Relaxed structures: Pm-3m MgAg(110) on Pa-3 CuS2(110)

3 cells of MgAg(110) on 1 of CuS2(110), with [1-11] along [001]; the film is strained by +1.2% and +1.2% in the plane and −0.6% along its normal. The learned potential PET-MAD placed the film on the substrate, for up to three pairs of terminations. DFT then relaxed up to 6 Å on each side of the interface, with the rest of the substrate held and the rest of the film rigid, and the same atoms of each slab alone.

The interface (15 Ag, 12 Cu, 15 Mg and 24 S atoms), relaxed in r2SCAN+rVV10:
66
Lattice="5.7607 0 0 0 8.1468 0 0 0 38.4" pbc="T T F"
S 4.932 6.204 7.653
S 0.67 2.803 8.541
S 5.098 1.282 8.562
Cu 2.952 6.082 8.813
Cu 2.917 2.111 8.982
S 0.55 6.169 9.149
S 3.531 4.116 9.773
Cu 0.089 4.11 10.517
Cu 5.725 8.136 10.534
S 2.236 0.772 10.637
S 3.47 7.308 10.658
S 2.307 4.094 11.416
S 5.174 2.044 11.754
Cu 2.874 2.05 12.603
S 5.205 5.263 12.581
Cu 2.891 6.1 12.632
S 0.581 6.937 12.589
S 0.582 2.037 13.405
S 3.462 0 13.797
S 3.525 3.252 14.518
Cu 0.045 4.06 14.64
S 2.315 4.882 14.554
Cu 0.009 8.14 14.622
S 2.389 0.006 15.524
S 5.226 6.109 15.8
Cu 2.997 2.12 16.526
Cu 2.914 5.969 16.554
S 5.151 1.15 16.66
S 0.71 2.739 16.69
S 0.707 6.167 17.442
S 3.489 4.014 17.88
Cu 5.706 4.173 18.246
Cu 5.571 7.955 18.474
Mg 2.417 3.017 19.713
S 0.918 1.191 19.887
S 3.861 7.231 19.918
S 0.631 4.5 20.39
Mg 4.407 5.432 21.375
Mg 5.497 0.009 21.526
Ag 2.803 0.744 21.639
Ag 5.031 2.704 21.586
Ag 1.727 6.178 21.785
Mg 0.694 4.221 23.752
Ag 3.554 4.311 23.759
Ag 1.394 1.509 23.904
Mg 4.313 1.566 23.939
Ag 5.598 6.886 23.94
Mg 2.745 7.045 23.986
Mg 0.622 0.191 26.221
Ag 3.502 0.191 26.221
Mg 2.542 2.907 26.221
Ag 5.422 2.907 26.221
Ag 1.582 5.622 26.221
Mg 4.462 5.622 26.221
Ag 1.581 1.549 28.538
Mg 4.462 1.55 28.47
Mg 0.621 4.265 28.47
Ag 3.502 4.265 28.538
Mg 2.542 6.981 28.47
Ag 5.422 6.98 28.538
Ag 3.501 0.193 30.666
Ag 5.421 2.909 30.666
Ag 1.581 5.625 30.666
Mg 0.619 0.194 30.862
Mg 2.539 2.91 30.862
Mg 4.459 5.625 30.862

The strained slab of Pm-3m MgAg(110) alone (15 Ag and 15 Mg atoms), relaxed in r2SCAN+rVV10:
30
Lattice="5.7607 0 0 0 8.1468 0 0 0 22.4" pbc="T T F"
Mg 0.674 0.196 6.465
Mg 2.595 2.912 6.465
Mg 4.516 5.627 6.465
Ag 3.555 0.196 6.68
Ag 5.476 2.912 6.68
Ag 1.635 5.628 6.679
Ag 1.633 1.556 8.85
Mg 4.513 1.556 8.895
Mg 0.673 4.272 8.895
Ag 3.554 4.271 8.85
Mg 2.592 6.987 8.895
Ag 5.473 6.987 8.85
Mg 0.666 0.203 11.205
Ag 3.546 0.203 11.205
Mg 2.586 2.918 11.205
Ag 5.466 2.918 11.205
Ag 1.626 5.634 11.205
Mg 4.506 5.634 11.205
Ag 1.626 1.561 13.522
Mg 4.506 1.562 13.454
Mg 0.666 4.277 13.454
Ag 3.546 4.277 13.522
Mg 2.586 6.993 13.454
Ag 5.466 6.992 13.522
Ag 3.545 0.205 15.65
Ag 5.465 2.921 15.65
Ag 1.625 5.636 15.65
Mg 0.663 0.206 15.846
Mg 2.583 2.921 15.846
Mg 4.503 5.637 15.846
